Relaxed structures from a DFT study of interstitial F in amorphous Ga-Zn oxide (Ga:Zn = 5:1)

They can include metastable forms and reference structures, such as a clean host or a free molecule. Learned potentials proposed many of the starting structures, and made any amorphous part.

A periodic cell (FGa60O102Zn12, charge -1), relaxed in r2SCAN:
175
Lattice="12.7669 0 0 0 12.7669 0 0 0 12.7669" pbc="T T T"
Ga 3.716 7.092 0.131
O 12.235 12.17 0.107
O 10.939 3.942 0.212
O 0.759 5.234 0.211
O 7.514 0.565 0.343
O 11.996 9.214 0.271
O 0.531 2.214 0.358
Ga 5.926 9.888 0.371
Ga 11.771 1.123 0.52
Ga 1.211 8.988 0.544
O 2.691 0.288 0.698
Ga 7.191 2.353 0.661
Ga 1.279 11.803 0.681
Zn 10.927 10.863 0.787
O 10.551 6.572 0.913
O 4.652 8.619 0.936
O 5.902 3.925 1.036
F 7.624 7.781 0.978
O 2.807 3.131 1.235
Zn 4.453 12.569 1.283
O 8.302 5.434 1.375
O 7.414 10.198 1.422
Zn 8.307 11.962 1.452
O 3.044 6.133 1.574
Ga 1.759 1.613 1.701
Ga 11.466 8.013 1.726
O 0.567 7.677 1.799
O 1.712 10.302 1.846
Ga 4.489 3.054 1.907
Ga 11.253 3.595 1.997
Ga 1.119 5.907 1.955
O 0.678 0.112 2.208
O 5.148 1.385 2.248
O 11.104 1.766 2.175
O 10.117 9.331 2.161
Ga 6.73 5.211 2.272
O 7.895 2.256 2.425
O 0.037 4.315 2.619
Ga 9.7 6.046 2.637
Ga 8.128 8.81 2.552
O 10.126 11.938 2.592
Ga 4.925 8.191 2.727
O 5.384 6.401 2.768
O 4.494 11.27 2.885
O 10.005 4.297 3.161
O 7.271 12.224 3.182
Ga 6.681 1.146 3.295
Ga 3.693 5.656 3.337
O 11.285 6.994 3.325
Ga 2.867 10.457 3.272
O 8.524 7.181 3.527
O 6.351 9.024 3.452
Ga 10.473 0.704 3.603
O 1.606 2.084 3.635
O 4.322 3.907 3.558
Ga 6.154 10.858 3.647
O 1.808 5.571 3.703
O 3.446 8.736 3.726
Ga 10.248 10.459 3.774
O 7.031 4.309 3.856
Ga 0.976 0.332 3.971
Ga 8.635 3.287 3.965
Ga 0.807 3.73 4.232
O 8.681 9.604 4.386
O 1.987 11.647 4.543
O 12.033 0.389 4.639
O 11.768 9.761 4.65
O 9.253 1.592 4.667
Ga 11.867 7.89 4.79
Ga 5.561 3.583 4.939
O 6.3 1.811 4.972
O 3.799 6.319 5.144
O 12.015 3.117 5.251
Ga 8.733 7.922 5.302
O 10.053 11.544 5.412
O 6.581 11.007 5.473
Ga 1.951 6.162 5.595
O 9.033 3.996 5.721
O 0.564 7.36 5.684
Zn 3.813 8.364 5.662
O 1.645 4.33 5.85
O 10.45 7.472 5.957
O 3.792 10.282 6.104
Ga 8.405 10.957 6.085
Ga 12.169 1.415 6.207
O 4.165 2.587 6.23
O 7.516 7.036 6.33
Ga 11.713 10.911 6.267
Ga 2.201 11.133 6.346
Ga 10.691 3.747 6.362
O 6.115 4.429 6.468
Zn 5.203 6.062 6.586
Zn 8.619 1.406 6.661
Ga 5.583 1.509 6.724
O 1.209 1.621 6.71
Zn 7.936 5.188 6.72
O 0.755 10.07 6.745
Ga 2.474 2.978 6.831
Ga 5.34 10.935 6.789
O 5.123 7.964 7.075
O 8.455 9.329 7.057
O 2.559 7.564 7.166
O 12.261 12.506 7.184
O 10.627 1.999 7.273
O 8.179 12.335 7.368
O 5.076 12.654 7.4
O 11.023 5.002 7.634
Ga 11.01 6.849 7.617
Ga 0.945 8.408 7.578
Ga 6.859 8.353 7.633
O 7.014 2.067 7.708
O 2.506 12.288 7.716
O 10.977 10.247 7.831
O 6.109 10.119 8.243
Ga 0.962 0.329 8.281
O 12.533 7.334 8.381
O 2.472 3.709 8.5
O 4.674 5.764 8.48
Zn 6.544 3.72 8.628
Ga 3.757 7.376 8.613
O 8.076 4.89 8.656
Ga 9.59 9.333 8.693
O 9.743 7.455 8.843
Ga 4.008 12.51 8.966
Ga 11.022 1.565 9.127
Ga 7.546 11.936 9.057
O 0.092 1.673 9.236
O 7.131 7.582 9.284
Ga 11.639 11.176 9.337
Zn 10.95 4.541 9.48
O 1.5 8.86 9.495
Ga 3.583 4.742 9.569
O 0.609 11.672 9.582
O 3.405 1.246 9.688
Zn 1.071 3.269 9.722
Ga 8.498 6.301 9.737
O 8.453 10.425 9.659
O 2.546 6.29 9.808
O 3.547 10.913 9.817
O 10.588 12.655 9.776
O 10.066 2.87 9.93
O 4.542 8.361 9.965
Ga 5.245 10.101 9.966
O 5.807 11.991 9.96
O 5.197 3.765 10.173
O 10.972 9.747 10.257
Ga 1.831 10.476 10.305
O 7.925 0.329 10.496
O 12.552 4.379 10.561
Ga 1.272 7.326 10.556
Ga 6.021 7.462 10.808
Ga 4.177 2.308 10.904
O 9.932 5.402 11.093
O 2.707 3.526 11.155
O 12.346 7.064 11.285
Ga 9.509 0.015 11.351
O 7.458 6.215 11.374
O 6.419 9.309 11.419
Ga 11.187 8.463 11.478
Zn 8.467 9.793 11.506
Ga 6.356 0.105 11.661
Ga 9.688 3.255 11.719
Zn 6.267 4.618 11.767
O 4.946 6.283 11.836
O 9.409 8.127 11.773
Ga 11.842 5.347 12.012
O 5.367 1.642 12.088
O 7.888 3.354 12.065
O 1.565 10.479 12.108
O 10.272 1.442 12.232
O 2.184 7.84 12.187
O 9.367 11.301 12.447
Ga 1.613 3.672 12.621
Ga 8.87 6.52 12.641
O 5.37 11.565 12.677

A periodic cell (FGa60O102Zn12, charge -1), relaxed in HSE06:
175
Lattice="12.7669 0 0 0 12.7669 0 0 0 12.7669" pbc="T T T"
Ga 3.733 7.106 0.144
O 12.237 12.173 0.126
O 10.95 3.95 0.206
O 0.77 5.215 0.21
O 7.521 0.574 0.334
O 11.995 9.202 0.273
O 0.537 2.206 0.362
Ga 5.939 9.891 0.37
Ga 11.772 1.126 0.515
Ga 1.206 8.988 0.553
O 2.686 0.277 0.711
Ga 7.202 2.357 0.658
Ga 1.277 11.798 0.689
Zn 10.926 10.859 0.79
O 10.532 6.584 0.931
O 4.668 8.626 0.947
O 5.904 3.924 1.035
F 7.634 7.785 0.981
O 2.812 3.115 1.237
Zn 4.452 12.563 1.292
O 8.29 5.445 1.375
O 7.441 10.193 1.395
Zn 8.302 11.966 1.453
O 3.052 6.139 1.573
Ga 1.757 1.602 1.706
Ga 11.463 8.012 1.733
O 0.561 7.666 1.791
Ga 4.495 3.053 1.903
Ga 1.125 5.904 1.945
O 1.715 10.296 1.851
Ga 11.253 3.601 1.989
O 0.683 0.104 2.215
O 5.152 1.39 2.239
O 11.104 1.773 2.165
O 10.133 9.345 2.174
Ga 6.726 5.209 2.273
O 7.889 2.256 2.423
Ga 8.141 8.825 2.549
O 0.033 4.313 2.621
Ga 9.694 6.054 2.633
O 10.117 11.944 2.612
Ga 4.937 8.198 2.734
O 5.386 6.407 2.775
O 4.484 11.278 2.904
O 9.998 4.302 3.141
O 7.246 12.226 3.17
Ga 6.677 1.151 3.288
Ga 3.695 5.658 3.332
O 11.282 7.006 3.333
Ga 2.865 10.457 3.279
O 6.361 9.05 3.43
O 4.335 3.916 3.547
O 8.531 7.195 3.521
Ga 10.474 0.718 3.595
O 1.599 2.071 3.632
O 1.813 5.556 3.682
O 3.463 8.746 3.731
Ga 6.142 10.869 3.664
O 7.034 4.299 3.846
Ga 10.248 10.467 3.79
Ga 0.968 0.323 3.973
Ga 8.641 3.291 3.959
Ga 0.796 3.711 4.224
O 8.685 9.602 4.389
O 1.978 11.642 4.549
O 12.027 0.407 4.632
O 9.25 1.598 4.659
O 11.763 9.764 4.667
Ga 11.872 7.895 4.795
Ga 5.564 3.578 4.928
O 6.276 1.803 4.961
O 3.771 6.324 5.138
O 12.014 3.119 5.259
Ga 8.741 7.921 5.291
O 10.049 11.531 5.432
O 6.582 11.009 5.479
Ga 1.931 6.148 5.556
O 9.042 4.005 5.71
O 0.579 7.362 5.668
Zn 3.795 8.372 5.679
O 1.64 4.322 5.829
O 10.454 7.48 5.955
O 3.792 10.294 6.107
Ga 8.403 10.952 6.101
Ga 12.168 1.416 6.206
O 4.156 2.59 6.228
O 7.536 7.044 6.328
Ga 11.705 10.9 6.285
Ga 10.688 3.745 6.363
O 6.104 4.44 6.443
Ga 2.197 11.129 6.351
Zn 5.172 6.059 6.574
Zn 8.614 1.398 6.665
Ga 5.564 1.507 6.714
O 1.204 1.619 6.71
Zn 7.924 5.185 6.707
Ga 2.465 2.977 6.823
O 0.755 10.067 6.757
Ga 5.34 10.939 6.793
O 5.133 7.959 7.064
O 8.451 9.333 7.069
O 2.565 7.594 7.185
O 12.263 12.504 7.167
O 10.629 1.998 7.274
O 8.165 12.329 7.378
O 5.062 12.655 7.398
O 11.015 5.006 7.627
Ga 11.002 6.849 7.611
Ga 6.861 8.346 7.627
Ga 0.953 8.414 7.599
O 6.996 2.073 7.685
O 2.495 12.28 7.723
O 10.97 10.258 7.852
O 6.1 10.115 8.241
Ga 0.947 0.312 8.275
O 12.521 7.345 8.359
O 2.466 3.705 8.491
O 4.653 5.76 8.461
Zn 6.546 3.716 8.627
O 8.068 4.894 8.649
Ga 3.764 7.377 8.613
Ga 9.587 9.328 8.696
O 9.739 7.451 8.84
Ga 4.001 12.505 8.966
Ga 11.022 1.559 9.128
Ga 7.544 11.92 9.067
O 0.089 1.656 9.229
O 7.125 7.579 9.28
Ga 11.627 11.168 9.366
Zn 10.952 4.538 9.473
Ga 3.573 4.74 9.55
O 1.485 8.859 9.521
O 0.599 11.66 9.582
O 3.423 1.245 9.686
Zn 1.081 3.239 9.727
Ga 8.491 6.302 9.728
O 8.454 10.415 9.664
O 2.558 6.292 9.823
O 3.544 10.915 9.827
O 10.589 12.657 9.788
O 10.074 2.866 9.929
O 4.549 8.361 9.957
Ga 5.243 10.1 9.961
O 5.807 11.983 9.961
O 5.186 3.778 10.17
O 10.97 9.732 10.267
Ga 1.827 10.479 10.315
O 7.921 0.316 10.498
O 12.557 4.365 10.545
Ga 1.299 7.331 10.583
Ga 6.03 7.475 10.81
Ga 4.183 2.313 10.894
O 9.943 5.395 11.091
O 2.7 3.507 11.154
O 12.364 7.054 11.29
Ga 9.502 0.029 11.358
O 7.469 6.219 11.366
O 6.414 9.314 11.416
Ga 11.196 8.445 11.481
Zn 8.486 9.793 11.514
Ga 6.355 0.108 11.661
Ga 9.696 3.269 11.712
Zn 6.272 4.628 11.77
O 9.42 8.119 11.774
O 4.966 6.309 11.851
Ga 11.866 5.327 11.988
O 5.375 1.648 12.069
O 7.901 3.361 12.072
O 1.556 10.479 12.115
O 10.28 1.451 12.226
O 2.197 7.847 12.207
O 9.379 11.313 12.444
Ga 1.627 3.655 12.629
Ga 8.874 6.519 12.641
O 5.385 11.569 12.688
